Relaxed point defects in Er2Ni2Sc (R-3)

Each is one defect in a periodic cell, named by the atoms that it adds and removes. Nearby atoms may have rearranged, and its site needn't be the most stable one. Unless it was free, the lattice is the bulk crystal's, which may come from another functional.

One interstitial H atom (Er6HNi6Sc3), relaxed in r2SCAN with the lattice free:
16
Lattice="-4.1129 2.3746 5.1316 -4.1129 -2.3746 -5.1316 0 -4.7491 5.1316" pbc="T T T"
H -4.106 -2.392 -5.101
Sc -4.106 -2.392 -0.501
Ni -2.549 -4.143 1.025
Ni -6.401 -2.865 1.025
Ni -3.368 -0.168 1.025
Er -5.021 -5.296 1.478
Er -1.134 -1.733 1.478
Er -6.163 -0.148 1.478
Sc -4.106 -2.392 2.597
Er -2.049 -4.637 3.716
Er -7.078 -3.052 3.716
Er -3.191 0.511 3.716
Ni -4.844 -4.616 4.168
Ni -1.811 -1.919 4.168
Ni -5.663 -0.641 4.168
Sc -4.106 -2.392 5.695
